Relaxed point defects in BaSrO4 (C2/m)

Each is one defect in a periodic cell, named by the atoms that it adds and removes. Nearby atoms may have rearranged, and its site needn't be the most stable one. Unless it was free, the lattice is the bulk crystal's, which may come from another functional.

One Ba vacancy (Ba8O36Sr9, charge -1, atomic moments summing to 0.9 μB), loosely relaxed in r2SCAN:
53
Lattice="-3.8699 -9.1373 -0.009 -7.4172 -1.8275 6.4511 -8.0626 -1.8275 -6.4871" pbc="T T T"
O -9.659 -7.248 -5.164
O -9.695 -3.74 -5.015
O -8.382 -7.367 -4.383
O -12.268 -9.085 -4.325
O -8.414 -3.823 -4.256
Sr -13.635 -11.017 -3.356
Sr -9.82 -9.159 -3.265
Sr -6.009 -3.647 -3.277
Sr -9.883 -5.531 -3.234
O -15.122 -9.189 -2.201
O -7.484 -9.107 -2.104
O -11.317 -7.362 -2.105
O -7.428 -5.513 -2.099
O -11.311 -3.678 -2.115
O -7.458 -1.817 -2.082
O -13.904 -5.479 -1.469
O -6.16 -9.169 -1.415
O -6.134 -1.835 -1.387
O -13.922 -9.034 -1.33
O -10.041 -7.295 -1.33
O -6.135 -5.491 -1.35
O -10.035 -3.63 -1.335
Ba -15.534 -10.911 -0.09
Ba -11.622 -9.133 -0.02
Ba -7.688 -7.353 -0.019
Ba -15.507 -7.11 -0.007
Ba -3.846 -5.694 -0.038
Ba -11.656 -5.444 -0.029
Ba -7.731 -3.656 -0.027
Ba -3.819 -1.877 0.031
O -13.221 -10.956 1.334
O -9.315 -9.159 1.284
O -13.217 -7.298 1.296
O -9.314 -5.493 1.285
O -5.436 -3.75 1.289
O -5.45 -7.305 1.414
O -13.19 -3.626 1.357
O -11.899 -10.978 2.033
O -11.925 -7.278 2.048
O -11.867 -3.685 2.049
O -8.04 -9.115 2.067
O -8.038 -5.422 2.06
O -4.231 -3.607 2.153
Sr -13.341 -9.144 3.224
Sr -9.467 -7.26 3.187
Sr -5.645 -5.496 3.21
Sr -9.546 -3.633 3.208
Sr -5.712 -1.764 3.295
O -10.937 -8.971 4.202
O -10.972 -5.432 4.338
O -7.081 -3.698 4.279
O -9.658 -9.054 4.963
O -9.688 -5.535 5.107

One Sr vacancy (Ba9O36Sr8, charge -2), loosely relaxed in r2SCAN:
53
Lattice="-3.8699 -9.1373 -0.009 -7.4172 -1.8275 6.4511 -8.0626 -1.8275 -6.4871" pbc="T T T"
Ba -12.014 -10.946 -6.312
O -9.593 -7.394 -5.225
O -9.615 -3.768 -5.204
O -12.141 -8.956 -4.56
O -8.306 -3.771 -4.487
O -8.393 -7.239 -4.336
Sr -9.852 -9.113 -3.322
Sr -13.692 -7.434 -3.277
Sr -9.849 -5.362 -3.259
Sr -6.036 -3.626 -3.268
O -7.439 -9.146 -2.076
O -11.282 -7.271 -2.139
O -7.441 -5.513 -2.112
O -7.372 -1.809 -2.087
O -15.239 -9.025 -2.047
O -11.403 -3.846 -1.968
O -6.114 -9.128 -1.378
O -6.145 -5.451 -1.368
O -13.93 -9.03 -1.33
O -10.014 -7.381 -1.349
O -13.943 -5.409 -1.308
O -10.086 -3.862 -1.263
O -6.064 -1.869 -1.348
Ba -15.402 -10.991 -0.231
Ba -11.631 -9.182 -0.088
Ba -3.829 -5.409 -0.076
Ba -7.769 -3.658 -0.06
Ba -15.482 -7.311 -0.039
Ba -7.708 -7.317 0.014
Ba -11.646 -5.554 0.031
Ba -3.848 -1.794 0.05
O -5.395 -7.114 1.222
O -13.238 -10.982 1.327
O -9.413 -9.103 1.303
O -13.2 -7.403 1.329
O -9.333 -5.523 1.324
O -13.194 -3.664 1.301
O -5.467 -3.592 1.305
O -11.912 -10.964 2.024
O -8.105 -9.161 2.041
O -8.038 -5.457 2.069
O -4.196 -3.694 2.09
O -11.911 -3.636 2.069
O -11.949 -7.294 2.151
Sr -13.39 -9.149 3.203
Sr -9.445 -7.35 3.222
Sr -9.504 -3.648 3.205
Sr -5.625 -1.857 3.274
O -10.984 -9.164 4.337
O -10.946 -5.502 4.252
O -7.085 -3.731 4.297
O -9.701 -9.138 5.103
O -9.696 -5.393 5.074

One Sr vacancy (Ba9O36Sr8, charge -1, atomic moments summing to 0.9 μB), loosely relaxed in r2SCAN:
53
Lattice="-3.8699 -9.1373 -0.009 -7.4172 -1.8275 6.4511 -8.0626 -1.8275 -6.4871" pbc="T T T"
Ba -11.992 -10.911 -6.365
O -9.607 -7.362 -5.218
O -9.603 -3.735 -5.13
O -12.138 -8.952 -4.563
O -8.382 -7.242 -4.365
O -8.35 -3.746 -4.445
Sr -9.87 -9.118 -3.321
Sr -13.671 -7.382 -3.32
Sr -9.867 -5.43 -3.211
Sr -5.969 -3.637 -3.235
O -7.437 -9.142 -2.079
O -15.204 -9.048 -2.081
O -11.309 -7.303 -2.11
O -7.433 -5.494 -2.127
O -7.391 -1.823 -2.091
O -11.403 -3.852 -1.973
O -13.943 -9.06 -1.394
O -6.121 -9.149 -1.365
O -10.01 -7.367 -1.366
O -6.143 -5.456 -1.372
O -6.091 -1.847 -1.359
O -13.933 -5.44 -1.319
O -10.092 -3.852 -1.276
Ba -15.422 -11.027 -0.189
Ba -11.61 -9.172 -0.06
Ba -3.838 -5.417 -0.07
Ba -7.781 -3.664 -0.072
Ba -15.478 -7.31 -0.04
Ba -7.699 -7.311 0.017
Ba -11.643 -5.561 0.027
Ba -3.871 -1.79 0.012
O -5.386 -7.123 1.225
O -13.227 -10.964 1.313
O -9.386 -9.125 1.314
O -13.221 -7.37 1.344
O -9.334 -5.513 1.332
O -13.203 -3.681 1.309
O -5.469 -3.602 1.319
O -11.91 -10.969 2.026
O -8.084 -9.153 2.043
O -11.941 -7.335 2.119
O -8.043 -5.471 2.085
O -4.17 -3.665 2.063
O -11.911 -3.634 2.061
Sr -13.406 -9.156 3.203
Sr -9.504 -7.34 3.193
Sr -9.492 -3.639 3.21
Sr -5.609 -1.847 3.28
O -10.986 -9.164 4.346
O -10.953 -5.465 4.29
O -7.097 -3.728 4.317
O -9.695 -9.122 5.1
O -9.68 -5.417 5.073

One O vacancy (Ba9O35Sr9, charge -2), loosely relaxed in r2SCAN:
53
Lattice="-3.8699 -9.1373 -0.009 -7.4172 -1.8275 6.4511 -8.0626 -1.8275 -6.4871" pbc="T T T"
O -9.74 -3.619 -5.104
O -9.634 -7.307 -5.033
O -8.446 -3.693 -4.352
O -12.275 -9.153 -4.302
O -8.333 -7.392 -4.313
Sr -13.791 -10.971 -3.263
Sr -9.76 -9.275 -3.292
Sr -6.101 -3.632 -3.306
Sr -13.662 -7.295 -3.216
Sr -9.885 -5.522 -3.163
O -15.153 -9.123 -2.159
O -11.203 -7.493 -2.223
O -7.429 -9.125 -2.113
O -11.332 -3.699 -2.067
O -7.474 -1.847 -2.098
O -7.418 -5.545 -2.044
O -6.132 -9.175 -1.359
O -13.878 -9.136 -1.373
O -6.083 -5.451 -1.36
O -6.177 -1.84 -1.357
O -13.813 -5.552 -1.333
O -10.03 -3.595 -1.338
O -10.116 -7.159 -1.231
Ba -3.817 -2.047 -0.271
Ba -15.553 -10.92 -0.08
Ba -11.609 -9.128 -0.081
Ba -7.712 -7.409 0.043
Ba -15.534 -7.336 -0.016
Ba -15.385 -3.672 0.049
Ba -7.707 -3.659 -0.02
Ba -3.802 -5.568 0.101
Ba -11.596 -5.336 0.349
O -9.159 -9.405 1.173
O -9.139 -5.523 1.173
O -5.436 -3.733 1.341
O -13.176 -3.466 1.288
O -13.242 -11.018 1.361
O -5.464 -7.364 1.369
O -13.194 -7.329 1.352
O -11.894 -10.959 2.019
O -11.886 -7.588 2.03
O -7.973 -5.462 2.102
O -4.153 -3.591 2.094
O -8.254 -8.864 2.257
O -11.28 -4.911 3.07
Sr -13.386 -9.165 3.235
Sr -5.602 -1.755 3.193
Sr -9.78 -6.974 3.285
Sr -9.339 -3.676 3.299
O -10.993 -9.03 4.332
O -7.037 -3.596 4.39
O -9.738 -9.213 5.12
O -9.685 -5.698 5.325

One O vacancy (Ba9O35Sr9, charge -4), loosely relaxed in r2SCAN:
53
Lattice="-3.8699 -9.1373 -0.009 -7.4172 -1.8275 6.4511 -8.0626 -1.8275 -6.4871" pbc="T T T"
O -9.683 -3.71 -5.106
O -9.602 -7.461 -5.002
O -8.34 -3.75 -4.441
O -12.31 -9.124 -4.271
O -8.327 -7.406 -4.227
Sr -13.799 -10.977 -3.362
Sr -9.797 -9.273 -3.258
Sr -9.905 -5.56 -3.286
Sr -6.069 -3.608 -3.261
O -15.168 -9.259 -2.137
O -7.404 -9.096 -2.137
O -11.188 -7.393 -2.126
O -7.492 -1.814 -2.065
O -7.384 -5.565 -2.032
O -11.378 -3.739 -2.034
O -9.901 -3.644 -1.814
O -13.848 -9.194 -1.423
O -6.112 -9.192 -1.376
O -13.919 -5.668 -1.353
O -9.96 -7.219 -1.277
O -6.094 -5.456 -1.266
O -6.202 -1.807 -1.303
Ba -3.742 -2.132 -0.422
Ba -11.546 -9.106 -0.058
Ba -15.369 -3.738 0.016
Ba -7.876 -3.727 0.001
Ba -15.362 -11.104 0.061
Ba -15.436 -7.482 0.054
Ba -7.727 -7.38 0.091
Ba -3.779 -5.595 0.141
Ba -11.701 -5.492 0.116
O -10.173 -3.871 0.912
O -5.428 -7.417 1.305
O -5.395 -3.636 1.26
O -13.073 -10.509 1.449
O -13.247 -3.602 1.407
O -13.162 -7.338 1.481
O -9.286 -8.884 1.646
O -7.91 -9.497 1.702
O -11.747 -10.984 1.957
O -11.789 -7.547 2.039
O -8.073 -5.637 2.017
O -4.236 -3.81 2.199
Sr -5.919 -5.513 3.134
Sr -9.412 -3.658 3.078
Sr -5.562 -1.77 3.13
Sr -13.256 -9.104 3.38
Sr -9.708 -6.952 3.408
O -11.274 -5.028 3.625
O -7.07 -3.519 4.304
O -10.988 -9.09 4.464
O -9.644 -9.276 5.089
O -9.55 -5.852 5.539

One O vacancy (Ba9O35Sr9, charge -1, atomic moments summing to 0.9 μB), relaxed in r2SCAN:
53
Lattice="-3.8699 -9.1373 -0.009 -7.4172 -1.8275 6.4511 -8.0626 -1.8275 -6.4871" pbc="T T T"
O -9.674 -7.311 -5.091
O -9.665 -3.622 -5.128
O -12.219 -9.1 -4.403
O -8.361 -7.362 -4.377
O -8.372 -3.672 -4.377
Sr -13.746 -10.968 -3.278
Sr -9.87 -9.18 -3.285
Sr -13.683 -7.308 -3.266
Sr -6.021 -3.64 -3.286
Sr -9.847 -5.501 -3.246
O -7.433 -9.152 -2.151
O -15.15 -9.137 -2.166
O -11.327 -7.312 -2.107
O -7.476 -5.512 -2.088
O -11.33 -3.682 -2.12
O -7.509 -1.83 -2.102
O -13.867 -9.132 -1.396
O -6.15 -9.148 -1.361
O -10.024 -7.318 -1.37
O -13.844 -5.508 -1.383
O -6.17 -5.515 -1.36
O -10.039 -3.648 -1.367
O -6.211 -1.801 -1.362
Ba -3.857 -5.445 -0.057
Ba -3.837 -1.92 -0.148
Ba -15.517 -10.953 -0.04
Ba -11.626 -9.145 -0.027
Ba -7.746 -7.361 0.008
Ba -15.479 -7.326 -0.023
Ba -11.632 -5.47 0.027
Ba -7.758 -3.662 -0.022
Ba -15.329 -3.657 0.067
O -9.284 -9.257 1.242
O -13.207 -7.336 1.333
O -5.442 -7.336 1.325
O -9.329 -5.444 1.322
O -5.475 -3.681 1.335
O -13.247 -11.032 1.353
O -12.937 -3.625 1.435
O -11.921 -10.972 2.048
O -11.887 -7.411 2.026
O -8.026 -5.493 2.055
O -4.168 -3.632 2.062
O -8.126 -8.992 2.161
Sr -13.397 -9.168 3.214
Sr -5.619 -1.785 3.188
Sr -9.631 -7.174 3.265
Sr -9.372 -3.709 3.344
O -11.232 -5.2 4.009
O -10.993 -9.124 4.35
O -7.076 -3.594 4.376
O -9.703 -9.143 5.103
O -9.549 -5.591 5.22

One O vacancy (Ba9O35Sr9, charge -3, atomic moments summing to 0.9 μB), loosely relaxed in r2SCAN:
53
Lattice="-3.8699 -9.1373 -0.009 -7.4172 -1.8275 6.4511 -8.0626 -1.8275 -6.4871" pbc="T T T"
O -9.65 -7.368 -5.123
O -9.67 -3.657 -5.087
O -12.247 -9.057 -4.373
O -8.321 -3.751 -4.447
O -8.385 -7.365 -4.32
Sr -13.714 -10.918 -3.33
Sr -9.89 -9.188 -3.313
Sr -9.879 -5.513 -3.274
Sr -6.064 -3.637 -3.218
O -7.407 -9.216 -2.189
O -15.15 -9.27 -2.082
O -11.224 -7.345 -2.13
O -7.45 -5.572 -2.079
O -11.394 -3.771 -2.017
O -7.516 -1.865 -2.049
O -9.936 -3.587 -1.736
O -6.149 -9.18 -1.357
O -13.814 -9.12 -1.427
O -13.866 -5.595 -1.418
O -6.167 -1.778 -1.41
O -9.953 -7.225 -1.341
O -6.178 -5.488 -1.295
Ba -3.821 -1.953 -0.175
Ba -11.512 -9.11 -0.088
Ba -3.829 -5.447 -0.072
Ba -15.409 -7.431 0.011
Ba -7.707 -7.359 0.03
Ba -15.332 -3.707 0.042
Ba -15.341 -11.159 0.124
Ba -11.707 -5.538 0.061
Ba -7.945 -3.72 0.092
O -10.217 -3.979 1.107
O -5.388 -7.36 1.243
O -13.064 -10.524 1.309
O -5.473 -3.604 1.284
O -9.301 -9.041 1.477
O -13.171 -7.326 1.477
O -13.215 -3.65 1.491
O -7.903 -9.351 1.919
O -11.79 -7.521 2.023
O -8.039 -5.722 2.016
O -11.897 -11.031 2.095
O -4.205 -3.738 2.075
Sr -5.859 -5.504 3.101
Sr -5.581 -1.814 3.195
Sr -13.292 -9.161 3.302
Sr -9.491 -7.202 3.333
Sr -9.396 -3.823 3.281
O -11.227 -5.449 4.077
O -7.093 -3.569 4.34
O -10.981 -9.189 4.438
O -9.624 -9.159 5.074
O -9.497 -5.558 5.3

One interstitial Ba atom (Ba10O36Sr9, charge +2), loosely relaxed in r2SCAN:
55
Lattice="-3.8699 -9.1373 -0.009 -7.4172 -1.8275 6.4511 -8.0626 -1.8275 -6.4871" pbc="T T T"
O -9.49 -7.072 -5.014
O -9.46 -3.891 -4.944
O -12.201 -9.055 -4.454
O -8.226 -3.189 -4.432
O -8.361 -7.824 -4.348
Ba -7.589 -5.533 -3.908
Sr -13.728 -10.951 -3.295
Sr -10.022 -9.112 -3.237
Sr -10.511 -5.499 -3.134
Sr -5.648 -3.294 -3.109
O -15.184 -9.152 -2.262
O -7.398 -1.885 -2.052
O -7.306 -9.19 -2.032
O -11.473 -7.408 -2
O -11.447 -3.567 -2.027
O -13.823 -5.501 -1.573
O -6.266 -5.452 -1.579
O -13.901 -9.133 -1.499
O -7.767 -5.545 -1.504
O -10.04 -3.656 -1.522
O -10.081 -7.27 -1.449
O -6.106 -1.684 -1.32
O -6.044 -9.331 -1.231
Ba -15.516 -7.245 -0.539
Ba -15.424 -10.906 -0.081
Ba -15.316 -3.633 -0.065
Ba -11.625 -9.138 0.011
Ba -3.874 -5.497 -0.034
Ba -11.55 -5.412 0.032
Ba -7.776 -3.571 0.026
Ba -3.836 -1.831 0.022
Ba -7.732 -7.451 0.077
O -13.169 -7.205 0.854
O -5.515 -3.678 1.247
O -5.397 -7.365 1.256
O -13.167 -10.88 1.413
O -9.341 -9.15 1.365
O -9.343 -5.54 1.372
O -13.11 -3.571 1.369
O -4.245 -3.671 1.974
O -11.771 -3.569 2.014
O -8.042 -9.23 2.102
O -12.322 -7.35 2.09
O -8.034 -5.508 2.079
O -7.984 -1.934 2.108
Sr -5.683 -5.515 3.081
Sr -9.45 -7.338 3.187
Sr -9.538 -3.694 3.151
Sr -5.643 -1.803 3.177
Sr -13.018 -9.493 3.48
O -11 -5.555 4.322
O -7.098 -3.512 4.255
O -10.912 -9.059 4.354
O -9.732 -5.493 5.045
O -9.639 -9.076 5.095

One interstitial Ba atom (Ba10O36Sr9, charge +1, atomic moments summing to 0.9 μB), relaxed in r2SCAN:
55
Lattice="-3.8699 -9.1373 -0.009 -7.4172 -1.8275 6.4511 -8.0626 -1.8275 -6.4871" pbc="T T T"
O -9.602 -7.04 -4.874
O -9.837 -3.937 -4.866
O -7.736 -3.37 -4.596
O -8.22 -7.499 -4.491
O -12.211 -9.023 -4.431
Sr -13.554 -11.045 -3.347
Sr -9.842 -9.024 -3.297
Sr -10.934 -5.487 -3.263
Sr -5.589 -3.215 -3.336
Ba -8.067 -5.336 -3.164
O -15.193 -9.167 -2.21
O -7.371 -9.11 -2.1
O -11.398 -3.476 -2.051
O -7.424 -1.907 -2.075
O -11.37 -7.489 -1.979
O -5.948 -4.894 -1.802
O -9.974 -7.083 -1.575
O -13.792 -5.541 -1.564
O -10.023 -3.842 -1.582
O -13.88 -9.092 -1.498
O -6.115 -1.602 -1.422
O -6.094 -9.28 -1.338
O -6.58 -5.994 -1.118
Ba -19.29 -12.771 -0.054
Ba -15.436 -10.845 -0.148
Ba -15.507 -7.22 -0.107
Ba -3.983 -5.504 -0.109
Ba -11.664 -9.175 -0.012
Ba -11.659 -5.491 0.009
Ba -7.85 -3.686 -0.045
Ba -3.863 -1.885 -0.023
Ba -7.837 -7.583 0.156
O -5.718 -3.754 1.064
O -13.195 -10.959 1.349
O -5.435 -7.418 1.323
O -9.374 -5.58 1.265
O -13.034 -3.411 1.271
O -9.443 -9.233 1.4
O -13.263 -7.487 1.525
O -11.651 -3.498 1.826
O -4.561 -3.703 1.899
O -11.849 -7.256 1.961
O -7.997 -1.942 2.016
O -8.141 -9.287 2.141
O -8.118 -5.53 2.052
Sr -5.875 -5.588 3.08
Sr -9.519 -7.329 3.223
Sr -9.482 -3.67 3.19
Sr -5.815 -1.814 3.185
Sr -13.099 -9.317 3.29
O -10.98 -9.09 4.332
O -10.899 -5.436 4.308
O -7.108 -3.661 4.344
O -9.704 -9.135 5.079
O -9.644 -5.495 5.09

One interstitial Sr atom (Ba9O36Sr10, charge +1, atomic moments summing to 0.9 μB), loosely relaxed in r2SCAN:
55
Lattice="-3.8699 -9.1373 -0.009 -7.4172 -1.8275 6.4511 -8.0626 -1.8275 -6.4871" pbc="T T T"
O -9.587 -4.042 -5.038
O -9.342 -7.043 -4.904
O -12.162 -9.015 -4.489
O -8.138 -7.709 -4.279
O -7.824 -3.049 -4.217
Sr -7.645 -5.338 -3.98
Sr -13.633 -11.047 -3.335
Sr -9.907 -9.03 -3.22
Sr -10.462 -5.469 -3.14
Sr -5.672 -3.186 -3.087
O -15.177 -9.215 -2.277
O -7.324 -9.272 -2.032
O -11.47 -7.417 -2.016
O -11.487 -3.565 -1.997
O -7.363 -1.727 -1.936
O -7.883 -5.617 -1.676
O -6.388 -5.395 -1.711
O -13.863 -5.527 -1.558
O -13.879 -9.167 -1.542
O -10.095 -3.652 -1.457
O -10.116 -7.247 -1.393
O -6.047 -9.26 -1.248
O -6.043 -1.619 -1.238
Ba -15.563 -7.3 -0.525
Ba -15.414 -10.873 -0.069
Ba -3.942 -5.512 -0.087
Ba -11.616 -9.137 0.037
Ba -7.753 -7.455 0.046
Ba -11.643 -5.443 0.05
Ba -15.354 -3.719 0.014
Ba -7.783 -3.629 -0.028
Ba -3.759 -1.869 0.072
O -13.291 -7.32 0.859
O -5.392 -7.368 1.271
O -5.528 -3.712 1.253
O -13.142 -10.958 1.358
O -9.327 -9.159 1.37
O -9.364 -5.572 1.358
O -13.034 -3.44 1.361
O -8.037 -5.534 2.039
O -4.262 -3.734 1.997
O -11.685 -3.554 1.974
O -8.036 -9.233 2.12
O -12.437 -7.252 2.093
O -7.971 -1.928 2.084
Sr -5.68 -5.55 3.105
Sr -9.501 -3.713 3.149
Sr -9.43 -7.367 3.198
Sr -5.691 -1.825 3.192
Sr -13.164 -9.44 3.378
O -10.987 -9.069 4.321
O -11.014 -5.575 4.29
O -7.135 -3.562 4.262
O -9.743 -5.555 5.013
O -9.718 -9.102 5.095

One interstitial O atom (Ba9O37Sr9, charge -4), relaxed in r2SCAN:
55
Lattice="-3.8699 -9.1373 -0.009 -7.4172 -1.8275 6.4511 -8.0626 -1.8275 -6.4871" pbc="T T T"
O -9.581 -7.13 -5.417
O -9.568 -3.612 -5.105
O -8.326 -3.085 -4.47
O -12.173 -9.016 -4.376
O -8.77 -7.852 -4.404
O -7.459 -5.602 -4.177
Sr -6.063 -3.886 -3.437
Sr -9.578 -5.559 -3.317
Sr -13.719 -10.863 -3.249
Sr -9.925 -9.411 -3.151
Sr -13.636 -7.244 -3.212
O -7.296 -9.528 -2.238
O -11.274 -3.453 -2.222
O -15.121 -9.08 -2.093
O -11.241 -7.423 -2.134
O -7.38 -2.03 -2.065
O -7.744 -5.504 -1.551
O -13.871 -5.35 -1.467
O -9.953 -3.52 -1.511
O -9.921 -7.449 -1.417
O -6.261 -5.461 -1.369
O -13.824 -9.157 -1.339
O -6.12 -1.873 -1.265
O -6.419 -8.885 -1.19
Ba -11.498 -5.323 -0.303
Ba -15.519 -10.937 -0.066
Ba -11.568 -9.153 0.029
Ba -15.304 -7.203 -0.036
Ba -3.948 -5.438 0.024
Ba -3.736 -1.774 -0.033
Ba -7.649 -3.592 0.12
Ba -7.862 -7.094 0.409
O -12.623 -7.07 1
O -13.241 -3.629 1.221
O -13.231 -10.953 1.268
O -9.309 -9.217 1.345
O -5.381 -7.381 1.347
O -5.284 -3.41 1.314
O -9.903 -5.79 1.408
O -7.434 -5.21 2.028
O -11.966 -3.68 2
O -4.043 -3.645 2.117
O -12.048 -10.974 2.183
O -8.1 -9.153 2.218
O -12.084 -7.754 2.198
Sr -9.428 -4.004 2.958
Sr -13.778 -9.233 3.234
Sr -9.757 -7.329 3.171
Sr -5.663 -1.799 3.206
O -11.046 -9.111 4.325
O -7.176 -3.474 4.396
O -11.076 -5.515 4.454
O -9.684 -5.542 5.033
O -9.76 -9.106 5.1
Ba -11.333 -10.877 6.346

One interstitial O atom (Ba9O37Sr9, charge -3, atomic moments summing to 0.9 μB), loosely relaxed in r2SCAN:
55
Lattice="-3.8699 -9.1373 -0.009 -7.4172 -1.8275 6.4511 -8.0626 -1.8275 -6.4871" pbc="T T T"
O -9.544 -7.316 -5.259
O -9.638 -3.599 -5.109
O -8.344 -3.039 -4.617
O -8.565 -7.974 -4.358
O -12.211 -9.003 -4.347
O -7.64 -5.564 -4.121
Sr -6.2 -3.85 -3.425
Sr -13.712 -10.895 -3.264
Sr -9.774 -5.578 -3.333
Sr -9.993 -9.399 -3.192
O -7.482 -9.347 -2.152
O -11.264 -3.557 -2.231
O -15.137 -9.131 -2.068
O -11.278 -7.417 -2.143
O -7.489 -2.016 -1.992
O -7.177 -5.508 -1.772
O -9.93 -3.622 -1.551
O -13.873 -5.375 -1.472
O -9.995 -7.366 -1.374
O -13.827 -9.127 -1.346
O -6.263 -9.073 -1.324
O -6.172 -1.913 -1.287
O -6.092 -5.523 -0.741
Ba -11.566 -5.319 -0.252
Ba -15.473 -10.974 -0.1
Ba -11.586 -9.178 0.029
Ba -15.364 -7.197 -0.011
Ba -3.753 -5.45 0.039
Ba -3.838 -1.812 -0.019
Ba -7.804 -7.237 0.139
Ba -7.744 -3.721 0.127
O -12.768 -7.116 0.982
O -9.623 -5.475 1.219
O -13.263 -3.579 1.211
O -13.23 -10.958 1.296
O -9.329 -9.163 1.331
O -5.415 -7.379 1.378
O -5.388 -3.541 1.403
O -12.029 -3.826 2.022
O -11.991 -10.993 2.135
O -8.055 -9.114 2.106
O -4.084 -3.621 2.13
O -12.036 -7.585 2.199
O -7.812 -5.506 2.259
Sr -13.745 -9.168 3.144
Sr -9.557 -7.187 3.137
Sr -9.54 -3.754 3.113
Sr -5.665 -5.441 3.232
Sr -5.623 -1.75 3.204
O -10.939 -8.999 4.255
O -7.124 -3.478 4.305
O -10.993 -5.467 4.407
O -9.66 -9.075 5.036
O -9.651 -5.439 5.093
Ba -11.341 -10.818 6.255

Ba in place of one O atom (Ba10O35Sr9, charge +2), loosely relaxed in r2SCAN:
54
Lattice="-3.8699 -9.1373 -0.009 -7.4172 -1.8275 6.4511 -8.0626 -1.8275 -6.4871" pbc="T T T"
O -9.78 -7.254 -5.197
O -9.732 -3.669 -5.211
O -8.49 -7.418 -4.452
O -12.32 -9.202 -4.415
O -8.493 -3.674 -4.422
Sr -10.196 -9.009 -3.374
Sr -6.399 -3.811 -3.409
Sr -13.811 -10.972 -3.301
Sr -9.897 -5.489 -3.296
Sr -13.607 -7.381 -3.217
O -15.191 -9.086 -2.133
O -11.386 -7.194 -2.101
O -7.594 -5.543 -2.079
O -11.336 -3.672 -2.127
O -7.496 -1.791 -2.098
O -7.597 -8.934 -2.027
O -6.203 -9.377 -1.668
O -6.059 -1.905 -1.687
O -10.055 -7.343 -1.453
O -13.898 -9.188 -1.388
O -6.244 -5.484 -1.444
O -10.053 -3.606 -1.386
O -13.752 -5.591 -0.95
Ba -15.588 -10.916 -0.137
Ba -11.616 -9.081 -0.082
Ba -7.757 -3.615 -0.149
Ba -15.525 -7.369 -0.013
Ba -7.789 -7.311 -0.017
Ba -11.509 -5.501 -0.047
Ba -4.021 -5.55 0.01
Ba -15.37 -3.656 0.047
Ba -3.884 -1.841 0.033
O -9.369 -9.132 1.341
O -5.536 -7.339 1.334
O -13.193 -7.446 1.356
O -13.075 -3.593 1.423
O -13.307 -11.173 1.51
O -9.309 -5.29 1.517
O -5.626 -3.605 1.469
O -11.9 -10.759 1.859
O -8.047 -9.112 2.032
O -7.943 -5.661 2.008
O -11.959 -7.057 2.114
O -4.25 -3.678 2.054
Ba -11.257 -3.721 2.982
Sr -13.394 -9.167 3.221
Sr -9.577 -7.305 3.208
Sr -8.379 -3.601 3.174
Sr -5.469 -1.726 3.26
O -11.043 -9.281 4.333
O -11.066 -5.708 4.549
O -6.712 -3.633 4.542
O -9.66 -5.237 4.775
O -9.771 -9.069 5.08

Sr in place of one O atom (Ba9O35Sr10, charge +2), relaxed in r2SCAN:
54
Lattice="-3.8699 -9.1373 -0.009 -7.4172 -1.8275 6.4511 -8.0626 -1.8275 -6.4871" pbc="T T T"
O -9.782 -7.23 -5.204
O -9.7 -3.648 -5.208
O -8.487 -7.348 -4.462
O -12.292 -9.175 -4.41
O -8.46 -3.666 -4.411
Sr -10.127 -9.003 -3.359
Sr -6.314 -3.816 -3.389
Sr -13.793 -10.952 -3.3
Sr -9.88 -5.474 -3.281
Sr -13.578 -7.373 -3.203
O -15.172 -9.069 -2.139
O -11.359 -7.184 -2.092
O -7.585 -5.54 -2.081
O -11.311 -3.654 -2.133
O -7.454 -1.778 -2.101
O -7.66 -8.985 -2.047
O -6.26 -9.432 -1.715
O -6.019 -1.914 -1.679
O -13.884 -9.182 -1.381
O -10.029 -7.314 -1.441
O -6.24 -5.505 -1.437
O -10.026 -3.59 -1.401
O -13.715 -5.52 -1.017
Ba -7.757 -3.618 -0.162
Ba -15.582 -10.919 -0.111
Ba -11.595 -9.061 -0.08
Ba -15.511 -7.351 -0.028
Ba -7.764 -7.328 -0.019
Ba -11.497 -5.461 -0.012
Ba -4.016 -5.517 -0.017
Ba -15.32 -3.644 0.091
Ba -3.896 -1.847 0.059
O -13.223 -7.472 1.341
O -5.508 -7.323 1.331
O -9.376 -9.156 1.356
O -9.343 -5.293 1.53
O -12.895 -3.618 1.54
O -5.65 -3.595 1.487
O -13.448 -11.274 1.572
O -12.036 -10.805 1.814
O -8.054 -9.122 2.049
O -7.988 -5.698 2.035
O -11.951 -7.166 2.068
O -4.264 -3.677 2.054
Sr -11.212 -3.676 3.108
Sr -13.447 -9.194 3.206
Sr -9.62 -7.315 3.2
Sr -8.41 -3.631 3.168
Sr -5.453 -1.743 3.303
O -11.062 -9.316 4.351
O -11.163 -5.663 4.468
O -6.752 -3.631 4.55
O -9.75 -5.218 4.726
O -9.78 -9.065 5.078
